Relaxed structures from a DFT study of Mg at the coincidence interface of Cu(111) with Ta-terminated WC-type TaN(0001)

They can include metastable forms and reference structures, such as a clean host or a free molecule. Learned potentials proposed many of the starting structures, and made any amorphous part.

A slab (Cu84MgN27Ta36), relaxed in r2SCAN with the first 30 atoms held:
148
Lattice="7.5849 4.3791 0 -7.5849 4.3791 0 0 0 36.35" pbc="T T F"
N 2.486 1.462 13.709
N -0.051 2.927 13.709
N 5.006 2.927 13.709
N -2.579 4.377 13.709
N 2.478 4.377 13.709
N 7.534 4.377 13.709
N -0.042 5.842 13.709
N 5.014 5.842 13.709
N 2.478 7.306 13.709
Ta -0.865 1.463 15.178
Ta -3.431 2.9 15.178
Ta 1.625 2.899 15.178
Ta -5.961 4.404 15.178
Ta -0.904 4.404 15.178
Ta 4.153 4.404 15.178
Ta -3.393 5.842 15.178
Ta 1.663 5.842 15.178
Ta -0.903 7.279 15.178
Cu -1.906 1.466 17.493
Cu 0.795 1.462 17.453
Cu -5.442 3.501 17.493
Cu -0.385 3.501 17.493
Cu 4.671 3.501 17.493
Cu -2.908 3.8 17.493
Cu 2.148 3.8 17.493
Cu -4.435 5.845 17.493
Cu -1.733 5.841 17.453
Cu 0.622 5.845 17.493
Cu 3.323 5.841 17.453
Cu -0.38 8.179 17.493
Mg -4.267 4.392 4.19
Ta -0.894 1.459 6.498
Ta -3.406 2.9 6.505
Ta 1.636 2.926 6.484
Ta -5.974 4.381 6.507
Ta -0.885 4.382 6.484
Ta 4.171 4.382 6.498
Ta 1.635 5.837 6.485
Ta -3.405 5.864 6.507
Ta -0.893 7.306 6.498
N 2.477 1.469 7.964
N -0.048 2.923 7.962
N 5.014 2.933 7.973
N -2.569 4.382 7.965
N 2.48 4.382 7.962
N 7.525 4.382 7.973
N -0.048 5.842 7.962
N 5.014 5.832 7.973
N 2.476 7.296 7.965
Ta -0.89 1.463 9.389
Ta -3.42 2.924 9.386
Ta 1.638 2.922 9.384
Ta -5.945 4.382 9.387
Ta -0.89 4.382 9.384
Ta 4.165 4.382 9.389
Ta -3.42 5.84 9.387
Ta 1.638 5.841 9.384
Ta -0.89 7.301 9.389
N 2.481 1.463 10.836
N -0.047 2.923 10.836
N 5.009 2.922 10.837
N -2.576 4.381 10.836
N 2.479 4.382 10.836
N 7.537 4.381 10.837
N -0.047 5.841 10.836
N 5.009 5.842 10.837
N 2.48 7.301 10.836
Ta -0.891 1.462 12.284
Ta -3.419 2.922 12.284
Ta 1.638 2.922 12.283
Ta -5.947 4.381 12.284
Ta -0.89 4.381 12.283
Ta 4.166 4.381 12.284
Ta -3.419 5.841 12.284
Ta 1.637 5.841 12.283
Ta -0.89 7.301 12.284
Cu -0.482 0.771 19.571
Cu -4.22 2.917 19.571
Cu -1.731 2.923 19.564
Cu 0.837 2.917 19.571
Cu 3.325 2.923 19.564
Cu -5.548 5.081 19.571
Cu -0.492 5.081 19.571
Cu 4.565 5.081 19.571
Cu -3.01 5.15 19.57
Cu 2.047 5.15 19.571
Cu -1.692 7.296 19.571
Cu 0.797 7.302 19.564
Cu -2.99 2.187 21.637
Cu -0.463 2.201 21.636
Cu 2.066 2.187 21.637
Cu -6.796 4.381 21.637
Cu -4.26 4.384 21.632
Cu -1.739 4.381 21.637
Cu 0.797 4.384 21.632
Cu 3.317 4.381 21.637
Cu 5.854 4.384 21.632
Cu -2.991 6.58 21.636
Cu -0.462 6.566 21.637
Cu 2.065 6.58 21.636
Cu -1.729 1.463 23.701
Cu 0.798 1.464 23.7
Cu -5.523 3.655 23.702
Cu -2.996 3.653 23.701
Cu -0.466 3.655 23.702
Cu 2.061 3.653 23.701
Cu 4.59 3.655 23.702
Cu -4.257 5.843 23.701
Cu -1.73 5.843 23.7
Cu 0.799 5.843 23.701
Cu 3.326 5.843 23.7
Cu -0.467 8.032 23.701
Cu -0.464 0.735 25.766
Cu -4.257 2.925 25.766
Cu -1.728 2.925 25.765
Cu 0.8 2.925 25.766
Cu 3.328 2.925 25.765
Cu -5.521 5.115 25.766
Cu -2.992 5.114 25.766
Cu -0.465 5.115 25.766
Cu 2.064 5.114 25.766
Cu 4.592 5.115 25.766
Cu -1.729 7.304 25.766
Cu 0.8 7.304 25.765
Cu -2.989 2.197 27.825
Cu -0.461 2.197 27.825
Cu 2.067 2.197 27.825
Cu -6.781 4.386 27.825
Cu -4.253 4.387 27.825
Cu -1.725 4.386 27.825
Cu 0.803 4.387 27.825
Cu 3.332 4.386 27.825
Cu 5.86 4.387 27.824
Cu -2.989 6.576 27.825
Cu -0.461 6.576 27.825
Cu 2.068 6.576 27.825
Cu -1.726 1.467 29.866
Cu 0.803 1.467 29.867
Cu -5.518 3.656 29.866
Cu -2.99 3.656 29.866
Cu -0.461 3.656 29.866
Cu 2.067 3.656 29.866
Cu 4.595 3.656 29.866
Cu -4.254 5.846 29.866
Cu -1.725 5.846 29.867
Cu 0.803 5.846 29.866
Cu 3.331 5.846 29.867
Cu -0.462 8.036 29.866

A slab (Cu83MgN27Ta36), relaxed in r2SCAN with the first 30 atoms held:
147
Lattice="7.5849 4.3791 0 -7.5849 4.3791 0 0 0 36.35" pbc="T T F"
N 2.486 1.462 13.709
N -0.051 2.927 13.709
N 5.006 2.927 13.709
N -2.579 4.377 13.709
N 2.478 4.377 13.709
N 7.534 4.377 13.709
N -0.042 5.842 13.709
N 5.014 5.842 13.709
N 2.478 7.306 13.709
Ta -0.865 1.463 15.178
Ta -3.431 2.9 15.178
Ta 1.625 2.899 15.178
Ta -5.961 4.404 15.178
Ta -0.904 4.404 15.178
Ta 4.153 4.404 15.178
Ta -3.393 5.842 15.178
Ta 1.663 5.842 15.178
Ta -0.903 7.279 15.178
Cu -1.906 1.466 17.493
Cu 0.795 1.462 17.453
Cu -5.442 3.501 17.493
Cu -0.385 3.501 17.493
Cu 4.671 3.501 17.493
Cu -2.908 3.8 17.493
Cu 2.148 3.8 17.493
Cu -4.435 5.845 17.493
Cu -1.733 5.841 17.453
Cu 0.622 5.845 17.493
Cu 3.323 5.841 17.453
Cu -0.38 8.179 17.493
Ta -0.89 1.463 6.5
Ta -3.419 2.922 6.5
Ta 1.638 2.922 6.5
Ta -5.947 4.382 6.5
Ta -0.89 4.382 6.5
Ta 4.166 4.382 6.5
Ta -3.419 5.842 6.5
Ta 1.638 5.842 6.5
Ta -0.89 7.302 6.5
N 2.481 1.463 7.971
N -0.048 2.923 7.971
N 5.009 2.922 7.971
N -2.576 4.382 7.971
N 2.481 4.382 7.971
N 7.537 4.382 7.971
N -0.048 5.842 7.971
N 5.009 5.842 7.971
N 2.481 7.302 7.971
Ta -0.89 1.463 9.386
Ta -3.419 2.922 9.386
Ta 1.638 2.922 9.386
Ta -5.947 4.382 9.386
Ta -0.89 4.382 9.386
Ta 4.166 4.382 9.386
Ta -3.419 5.842 9.386
Ta 1.638 5.842 9.386
Ta -0.89 7.301 9.386
N 2.481 1.462 10.837
N -0.048 2.922 10.837
N 5.009 2.922 10.837
N -2.576 4.382 10.837
N 2.481 4.382 10.837
N 7.537 4.382 10.837
N -0.047 5.842 10.837
N 5.009 5.842 10.837
N 2.481 7.302 10.837
Ta -0.891 1.462 12.284
Ta -3.418 2.922 12.284
Ta 1.638 2.922 12.284
Ta -5.947 4.381 12.284
Ta -0.89 4.381 12.284
Ta 4.166 4.381 12.284
Ta -3.419 5.841 12.284
Ta 1.638 5.841 12.284
Ta -0.89 7.302 12.284
Cu -0.486 0.773 19.571
Cu -4.223 2.919 19.571
Cu -1.735 2.925 19.564
Cu 0.833 2.919 19.572
Cu 3.321 2.925 19.565
Cu -5.553 5.084 19.572
Cu -0.495 5.083 19.572
Cu 4.56 5.083 19.572
Cu -3.014 5.152 19.57
Cu 2.043 5.152 19.571
Cu -1.695 7.299 19.571
Cu 0.793 7.305 19.563
Cu -2.999 2.19 21.636
Cu -0.471 2.204 21.637
Cu 2.059 2.192 21.639
Cu -6.803 4.386 21.636
Cu -4.267 4.389 21.631
Cu -1.745 4.384 21.636
Cu 0.791 4.387 21.635
Cu 3.309 4.384 21.639
Cu 5.845 4.387 21.631
Cu -2.998 6.583 21.637
Cu -0.468 6.569 21.636
Cu 2.058 6.584 21.636
Cu -1.74 1.467 23.698
Cu 0.789 1.471 23.701
Cu -5.532 3.663 23.7
Cu -3.005 3.658 23.697
Cu -0.473 3.659 23.703
Cu 2.052 3.658 23.712
Cu 4.579 3.659 23.703
Cu -4.266 5.85 23.703
Cu -1.737 5.847 23.698
Cu 0.792 5.847 23.703
Cu 3.315 5.847 23.701
Cu -0.477 8.037 23.697
Cu -0.477 0.741 25.759
Cu -4.27 2.93 25.759
Cu -1.741 2.929 25.759
Cu 0.789 2.931 25.779
Cu 3.314 2.93 25.778
Cu -5.534 5.124 25.767
Cu -3.005 5.12 25.759
Cu -0.474 5.118 25.767
Cu 2.051 5.117 25.779
Cu 4.576 5.118 25.767
Cu -1.742 7.308 25.759
Cu 0.787 7.309 25.759
Cu -2.997 2.204 27.814
Cu -0.47 2.205 27.821
Cu -6.793 4.388 27.814
Cu -4.268 4.389 27.813
Cu -1.741 4.397 27.814
Cu 5.851 4.397 27.813
Cu -3.005 6.584 27.821
Cu -0.479 6.583 27.814
Cu 2.055 6.579 27.82
Cu 2.055 2.214 27.857
Cu 0.8 4.388 27.857
Cu 3.31 4.388 27.856
Cu 0.764 1.434 29.857
Cu -1.741 1.472 29.866
Cu -5.53 3.667 29.865
Cu -3.002 3.663 29.863
Cu -0.521 3.66 29.857
Cu 4.63 3.661 29.856
Cu -4.24 5.813 29.856
Cu -1.734 5.851 29.866
Cu 0.769 5.895 29.856
Cu 3.34 5.895 29.857
Cu -0.474 8.042 29.863
Mg 2.055 3.664 30.406

A slab (Cu83MgN27Ta36), relaxed in r2SCAN with the first 30 atoms held:
147
Lattice="7.5849 4.3791 0 -7.5849 4.3791 0 0 0 36.35" pbc="T T F"
N 2.486 1.462 13.709
N -0.051 2.927 13.709
N 5.006 2.927 13.709
N -2.579 4.377 13.709
N 2.478 4.377 13.709
N 7.534 4.377 13.709
N -0.042 5.842 13.709
N 5.014 5.842 13.709
N 2.478 7.306 13.709
Ta -0.865 1.463 15.178
Ta -3.431 2.9 15.178
Ta 1.625 2.899 15.178
Ta -5.961 4.404 15.178
Ta -0.904 4.404 15.178
Ta 4.153 4.404 15.178
Ta -3.393 5.842 15.178
Ta 1.663 5.842 15.178
Ta -0.903 7.279 15.178
Cu -1.906 1.466 17.493
Cu 0.795 1.462 17.453
Cu -5.442 3.501 17.493
Cu -0.385 3.501 17.493
Cu 4.671 3.501 17.493
Cu -2.908 3.8 17.493
Cu 2.148 3.8 17.493
Cu -4.435 5.845 17.493
Cu -1.733 5.841 17.453
Cu 0.622 5.845 17.493
Cu 3.323 5.841 17.453
Cu -0.38 8.179 17.493
Ta -0.89 1.461 6.5
Ta -3.419 2.921 6.5
Ta 1.638 2.921 6.5
Ta -5.947 4.381 6.5
Ta -0.89 4.381 6.5
Ta 4.167 4.381 6.5
Ta -3.418 5.841 6.5
Ta 1.638 5.84 6.5
Ta -0.89 7.3 6.5
N 2.481 1.462 7.971
N -0.048 2.921 7.971
N 5.009 2.921 7.971
N -2.576 4.381 7.971
N 2.481 4.381 7.971
N 7.537 4.381 7.971
N -0.047 5.841 7.971
N 5.009 5.841 7.971
N 2.481 7.301 7.971
Ta -0.89 1.462 9.386
Ta -3.419 2.921 9.386
Ta 1.638 2.921 9.386
Ta -5.947 4.381 9.386
Ta -0.89 4.381 9.386
Ta 4.166 4.381 9.386
Ta -3.419 5.841 9.386
Ta 1.638 5.841 9.386
Ta -0.89 7.3 9.386
N 2.481 1.462 10.837
N -0.048 2.922 10.837
N 5.009 2.922 10.837
N -2.576 4.381 10.837
N 2.481 4.381 10.837
N 7.537 4.381 10.837
N -0.047 5.841 10.837
N 5.009 5.841 10.837
N 2.481 7.301 10.837
Ta -0.891 1.462 12.284
Ta -3.418 2.922 12.284
Ta 1.638 2.922 12.284
Ta -5.947 4.381 12.284
Ta -0.89 4.381 12.284
Ta 4.166 4.381 12.284
Ta -3.419 5.841 12.284
Ta 1.638 5.841 12.284
Ta -0.89 7.301 12.284
Cu -0.484 0.773 19.571
Cu -4.222 2.919 19.57
Cu -1.734 2.926 19.562
Cu 0.835 2.919 19.572
Cu 3.324 2.924 19.562
Cu -5.551 5.084 19.57
Cu -0.493 5.084 19.572
Cu 4.563 5.083 19.572
Cu -3.011 5.152 19.569
Cu 2.045 5.152 19.57
Cu -1.693 7.299 19.571
Cu 0.796 7.304 19.562
Cu -2.994 2.19 21.634
Cu -0.47 2.206 21.634
Cu 2.063 2.19 21.634
Cu -6.799 4.385 21.635
Cu -4.262 4.388 21.627
Cu -1.742 4.385 21.635
Cu 0.794 4.387 21.635
Cu 3.314 4.38 21.634
Cu 5.851 4.388 21.635
Cu -2.994 6.583 21.634
Cu -0.461 6.572 21.634
Cu 2.063 6.583 21.634
Cu -1.737 1.471 23.704
Cu 0.785 1.474 23.689
Cu -5.526 3.66 23.696
Cu -3 3.658 23.696
Cu -0.474 3.663 23.706
Cu 2.057 3.652 23.705
Cu 4.587 3.654 23.706
Cu -4.261 5.847 23.695
Cu 0.801 5.85 23.704
Cu 3.323 5.837 23.689
Cu -1.724 5.853 23.689
Cu -0.467 8.04 23.705
Cu -4.263 2.904 25.743
Cu -5.549 5.132 25.743
Cu -2.975 5.132 25.743
Cu -0.479 0.747 25.768
Cu -1.746 2.936 25.78
Cu 0.784 2.933 25.768
Cu 3.323 2.916 25.78
Cu -0.461 5.127 25.769
Cu 2.06 5.107 25.768
Cu 4.585 5.108 25.768
Cu -1.724 7.313 25.769
Cu 0.806 7.316 25.781
Cu -2.969 2.168 27.843
Cu -0.462 2.201 27.839
Cu 2.044 2.243 27.844
Cu -6.832 4.388 27.844
Cu -1.687 4.389 27.844
Cu 0.798 4.392 27.834
Cu 3.326 4.396 27.838
Cu 5.854 4.393 27.835
Cu 2.036 6.545 27.844
Cu -2.975 6.621 27.844
Cu -0.47 6.58 27.839
Mg -4.26 4.392 27.888
Cu -1.714 1.467 29.889
Cu 0.816 1.463 29.88
Cu -0.451 3.654 29.89
Cu 2.063 3.681 29.889
Cu 4.589 3.681 29.889
Cu -1.748 5.842 29.881
Cu 0.782 5.845 29.89
Cu 3.326 5.873 29.88
Cu -0.481 8.033 29.89
Cu -5.548 3.649 29.98
Cu -2.97 3.65 29.978
Cu -4.258 5.882 29.978
